Relaxed structures: Fm-3m Cu(110) on Pnma P2O5(100)

4 cells of Cu(110) on 1 of P2O5(100), with [1-10] along [010]; the film is strained by −0.6% and −3.2% in the plane and +1.5% along its normal. The learned potential PET-MAD placed the film on the substrate, for up to three pairs of terminations. DFT then relaxed up to 6 Å on each side of the interface, with the rest of the substrate held and the rest of the film rigid, and the same atoms of each slab alone.

The interface (Cu40O40P16), relaxed in r2SCAN+rVV10:
96
Lattice="4.8876 0 0 0 7.0947 0 0 0 46.08" pbc="T T F"
O 3.651 6.561 7.086
P 3.666 5.934 8.38
O 0.006 4.971 8.662
O 2.451 4.96 8.679
O 3.665 2.228 8.787
P 1.223 4.912 9.669
O 3.667 6.874 9.664
P 3.665 1.339 9.923
O 1.217 3.374 10.021
O 1.219 5.878 10.744
O 0.008 1.429 10.913
O 2.433 1.428 10.912
P 1.22 2.371 11.231
O 3.665 4.155 11.581
O 1.221 2.894 12.588
P 3.666 4.648 12.95
O 2.451 5.58 13.298
O 4.88 5.58 13.298
O 3.666 1.127 13.381
O 3.666 3.616 14.129
P 1.222 5.626 14.278
P 3.666 2.079 14.462
O 1.222 0.069 14.611
O 0.007 2.033 15.442
O 2.437 2.033 15.442
O 1.222 4.675 15.359
P 1.222 1.107 15.783
O 3.666 6.475 16.111
O 1.222 0.62 17.152
P 3.666 5.988 17.48
O 2.451 5.062 17.821
O 4.88 5.062 17.821
O 3.666 2.42 17.904
O 3.666 7.026 18.652
P 1.222 5.016 18.801
P 3.666 1.468 18.985
O 1.222 3.479 19.134
O 1.222 5.967 19.882
O 0.007 1.515 19.965
O 2.437 1.515 19.965
P 1.222 2.446 20.312
O 3.666 4.175 20.616
O 1.222 2.949 21.678
P 3.667 4.73 21.962
O 2.458 5.683 22.257
O 4.875 5.683 22.257
O 3.667 1.252 22.465
O 3.666 3.754 23.195
P 1.223 5.788 23.238
O 1.223 0.271 23.436
P 3.667 2.218 23.54
O 1.223 4.92 24.39
O 0.005 2.153 24.535
O 2.443 2.151 24.537
P 1.223 1.175 24.742
O 1.223 0.418 25.977
Cu 2.445 3.921 27.821
Cu 4.887 3.921 27.821
Cu 2.46 0.346 27.869
Cu 4.872 0.346 27.869
Cu 1.222 2.16 29.022
Cu 3.666 2.151 28.997
Cu 1.222 5.661 29.047
Cu 3.666 5.669 29.025
Cu 0.003 0.369 30.314
Cu 2.441 0.369 30.314
Cu 2.449 3.906 30.328
Cu 4.883 3.906 30.328
Cu 1.222 2.139 31.588
Cu 3.666 2.134 31.582
Cu 1.222 5.684 31.59
Cu 3.666 5.689 31.585
Cu 0 0.365 32.883
Cu 2.443 0.365 32.883
Cu 0 3.911 32.889
Cu 2.443 3.911 32.889
Cu 1.222 2.138 34.166
Cu 3.666 2.138 34.166
Cu 1.222 5.685 34.166
Cu 3.666 5.685 34.166
Cu 0 0.364 35.42
Cu 2.444 0.364 35.42
Cu 0 3.911 35.42
Cu 2.444 3.911 35.42
Cu 1.227 2.138 36.674
Cu 3.67 2.138 36.674
Cu 1.227 5.685 36.674
Cu 3.67 5.685 36.674
Cu 0.004 0.363 37.976
Cu 2.448 0.363 37.976
Cu 0.004 3.91 37.976
Cu 2.448 3.91 37.976
Cu 1.225 2.136 39.142
Cu 3.669 2.136 39.142
Cu 1.225 5.683 39.142
Cu 3.669 5.683 39.142

The strained slab of Fm-3m Cu(110) alone (Cu40), relaxed in r2SCAN+rVV10:
40
Lattice="4.8876 0 0 0 7.0947 0 0 0 25.6" pbc="T T F"
Cu 2.443 0.375 7.113
Cu 4.887 0.375 7.113
Cu 2.443 3.922 7.113
Cu 4.887 3.922 7.113
Cu 1.221 2.148 8.288
Cu 3.665 2.148 8.288
Cu 1.221 5.696 8.287
Cu 3.665 5.696 8.287
Cu 2.442 0.375 9.593
Cu 4.886 0.375 9.593
Cu 2.442 3.922 9.593
Cu 4.886 3.922 9.593
Cu 1.22 2.148 10.856
Cu 3.663 2.148 10.856
Cu 1.22 5.696 10.856
Cu 3.663 5.696 10.856
Cu 2.441 0.375 12.158
Cu 4.884 0.375 12.158
Cu 2.441 3.922 12.158
Cu 4.884 3.922 12.158
Cu 1.218 2.149 13.432
Cu 3.662 2.149 13.432
Cu 1.218 5.696 13.432
Cu 3.662 5.696 13.432
Cu 2.44 0.375 14.687
Cu 4.884 0.375 14.687
Cu 2.44 3.922 14.687
Cu 4.884 3.922 14.687
Cu 1.223 2.149 15.94
Cu 3.667 2.149 15.94
Cu 1.223 5.696 15.94
Cu 3.667 5.696 15.94
Cu 0 0.373 17.242
Cu 2.444 0.373 17.242
Cu 0 3.921 17.242
Cu 2.444 3.921 17.242
Cu 1.222 2.147 18.408
Cu 3.665 2.147 18.408
Cu 1.222 5.694 18.408
Cu 3.665 5.694 18.408
